Relaxed point defects in Y2MoO6 (C2/c)

Each is one defect in a periodic cell, named by the atoms that it adds and removes. Nearby atoms may have rearranged, and its site needn't be the most stable one. Unless it was free, the lattice is the bulk crystal's, which may come from another functional.

One interstitial Cl atom (ClMo8O48Y16, charge -1), loosely relaxed in r2SCAN:
73
Lattice="6.4942 5.5163 5.0859 -6.4942 5.5163 -5.0859 -3.3938 0 10.1535" pbc="T T T"
Y -4.433 4.21 -3.108
O -5.999 5.422 -2.148
O -3.242 6.153 -2.039
O -2.828 3.442 -1.663
Y -5.458 6.998 -0.682
O -1.553 7.891 -0.712
O -1.038 2.487 -0.421
Mo -2.544 3.755 0.121
O -4.442 3.63 0.193
O -1.124 4.966 0.154
O -6.783 5.73 0.415
Cl -3.485 5.95 0.647
Y -0.442 1.141 1.256
Y -0.466 6.972 1.274
O -4.444 8.106 1.667
O -2.425 2.969 1.765
Y -6.058 4.181 1.952
O -1.955 8.417 2.076
Mo 1.795 4 2.204
O 0.595 5.26 2.474
O 0.133 2.711 2.839
O -7.638 5.292 2.945
O -2.041 6.013 2.883
Mo -3.477 7.151 2.936
O -4.873 6.07 3.286
O 0.643 8.075 3.262
O 2.394 3.356 3.809
Y -1.28 4.113 3.82
Y -1.215 9.833 3.799
O -4.975 3.288 3.878
O 2.51 6.377 4.515
Y -6.924 6.791 4.478
O -3.249 7.984 4.491
O -2.675 2.61 4.623
O 5.13 5.259 4.664
Mo 0.976 7.238 4.906
O -0.272 5.949 4.954
O -2.982 5.159 5.223
Mo -4.295 3.961 5.412
O -8.516 5.695 5.469
O -0.719 8.502 5.53
O -0.205 3.139 5.683
Y 3.514 4.263 5.707
O -5.754 4.909 5.792
Y -2.095 1.182 6.349
O -5.809 7.786 6.317
Y -2.036 6.978 6.392
O 1.189 7.445 6.715
O -3.99 2.995 6.905
O 1.556 4.989 6.963
O 4.293 5.674 7.223
O -3.549 8.39 7.211
Mo 0.19 3.929 7.311
O -1.142 5.125 7.534
O -3.842 5.815 7.693
Mo -5.134 7.053 7.86
O -1.467 2.544 8.029
Y 2.732 6.805 8.252
O -1.046 7.977 8.326
O 0.709 3.348 8.947
Y -2.924 4.002 8.861
Y -2.931 9.812 8.895
O 0.737 6.117 9.484
O 3.479 5.298 9.762
Mo -0.743 7.045 9.844
O -2.013 5.821 10.067
O -2.394 8.398 10.602
O -1.848 3.099 10.808
Y 1.897 4.207 10.777
O -0.092 7.735 11.372
O -0.093 4.929 12.026
O 2.638 5.678 12.299
Y 1.025 6.757 13.221

One interstitial Cl atom (ClMo8O48Y16, charge +1), loosely relaxed in r2SCAN:
73
Lattice="6.4942 5.5163 5.0859 -6.4942 5.5163 -5.0859 -3.3938 0 10.1535" pbc="T T T"
Y -4.442 4.09 -2.987
O -6.106 5.361 -2.266
O -3.262 6.085 -1.896
O -3.277 3.225 -1.239
Y -5.289 6.824 -0.697
O -1.526 7.974 -0.738
O -1.043 2.641 -0.367
O -1.32 5.198 0.025
Mo -2.598 3.98 0.277
O -6.822 5.682 0.336
O -4.098 4.896 0.57
Y -0.428 7.026 1.214
O -4.169 7.735 1.24
Y -0.894 1.293 1.441
Y -6.053 4.154 1.837
O -2.407 3.082 1.852
O -1.909 8.405 2.094
Mo 1.775 4.21 2.4
O -2.136 5.84 2.514
O 0.466 5.381 2.632
Mo -3.406 7.065 2.756
O 0.144 2.719 2.945
O -7.633 5.24 2.865
O -4.784 5.902 3.03
O 0.671 7.997 3.242
O 2.425 3.294 3.818
Y -1.346 4.038 3.826
Y -1.316 9.805 3.827
O -5.114 3.174 3.904
Y -6.531 6.606 4.181
O 2.386 6.061 4.395
O -3.179 7.831 4.368
O -2.781 2.53 4.622
O 5.167 5.35 4.783
Mo 0.905 7.026 4.77
O -0.394 5.842 5.047
O -3.006 5.076 5.149
Mo -4.309 3.867 5.401
O -8.238 5.406 5.418
O -0.668 8.385 5.473
O -0.227 3.036 5.723
Y 3.499 4.2 5.673
O -5.645 4.976 5.757
Y -2.11 1.147 6.338
Y -2.126 6.951 6.345
O -5.79 7.748 6.339
O 1.6 7.689 6.305
O 1.465 4.906 6.9
O -4.008 3.026 6.98
O -3.548 8.413 7.173
Mo 0.059 3.875 7.29
O 4.05 5.62 7.292
O -1.229 5.092 7.57
O -3.864 5.847 7.682
Mo -5.176 7.04 7.88
O -1.41 2.54 8.066
Y 2.496 6.703 8.32
O -1.028 7.896 8.27
O 0.933 3.128 8.737
Y -2.998 9.791 8.84
Y -2.929 4.026 8.873
O 0.629 5.984 9.536
O 3.402 5.259 9.815
Mo -0.764 7.103 9.86
O -2.089 5.944 10.093
O -2.331 8.438 10.585
Y 1.811 4.211 10.8
Cl -1.848 1.527 10.914
O -1.911 3.577 10.913
O -0.02 7.807 11.377
O -0.091 5.05 12.15
O 2.609 5.683 12.342
Y 1.053 6.813 13.321

One interstitial Cl atom (ClMo8O48Y16, atomic moments summing to 0.9 μB), loosely relaxed in r2SCAN:
73
Lattice="6.4942 5.5163 5.0859 -6.4942 5.5163 -5.0859 -3.3938 0 10.1535" pbc="T T T"
Y -4.4 4.245 -3.16
O -5.98 5.395 -2.142
O -3.241 6.164 -2.032
O -2.98 3.476 -1.534
Y -5.451 7.012 -0.675
O -1.557 7.895 -0.695
O -1.024 2.489 -0.412
Mo -2.385 3.697 0.165
O -1.107 4.978 0.157
O -4.48 3.397 0.327
O -6.789 5.715 0.407
Cl -3.602 5.768 0.658
Y -0.4 1.105 1.278
Y -0.448 7.006 1.262
O -4.423 8.09 1.619
O -2.43 3.033 1.851
Y -6.094 4.18 1.968
O -1.943 8.43 2.07
Mo 1.791 4.009 2.199
O 0.576 5.258 2.471
O 0.126 2.701 2.832
O -2.051 6.015 2.842
O -7.654 5.302 2.947
Mo -3.474 7.155 2.921
O 0.651 8.034 3.214
O -4.881 6.098 3.294
O 2.397 3.355 3.793
Y -1.301 4.102 3.822
Y -1.231 9.837 3.807
O -4.996 3.286 3.901
O 2.476 6.313 4.458
Y -6.905 6.803 4.471
O -3.236 7.993 4.472
O -2.699 2.616 4.675
O 5.128 5.289 4.662
Mo 0.951 7.189 4.811
O -0.3 5.93 4.975
O -3.003 5.163 5.216
Mo -4.308 3.964 5.432
O -8.506 5.71 5.458
O -0.689 8.466 5.505
O -0.197 3.136 5.67
Y 3.516 4.271 5.702
O -5.758 4.94 5.794
O -5.822 7.805 6.327
Y -2.088 1.172 6.357
Y -2.062 6.985 6.383
O 1.285 7.456 6.679
O 1.56 5.009 6.95
O -4.024 3.039 6.965
O 4.298 5.7 7.228
O -3.555 8.405 7.209
Mo 0.205 3.93 7.291
O -1.137 5.122 7.525
O -3.841 5.836 7.702
Mo -5.143 7.068 7.868
O -1.447 2.555 8.014
Y 2.743 6.804 8.294
O -1.023 7.972 8.296
Y -2.838 4.04 8.824
O 0.733 3.348 8.921
Y -2.948 9.827 8.884
O 0.736 6.124 9.497
O 3.483 5.295 9.774
Mo -0.732 7.078 9.838
O -2.003 5.854 10.062
O -2.369 8.417 10.577
O -1.856 3.12 10.795
Y 1.883 4.211 10.773
O -0.069 7.778 11.373
O -0.107 4.955 12.023
O 2.62 5.693 12.293
Y 1.01 6.751 13.196
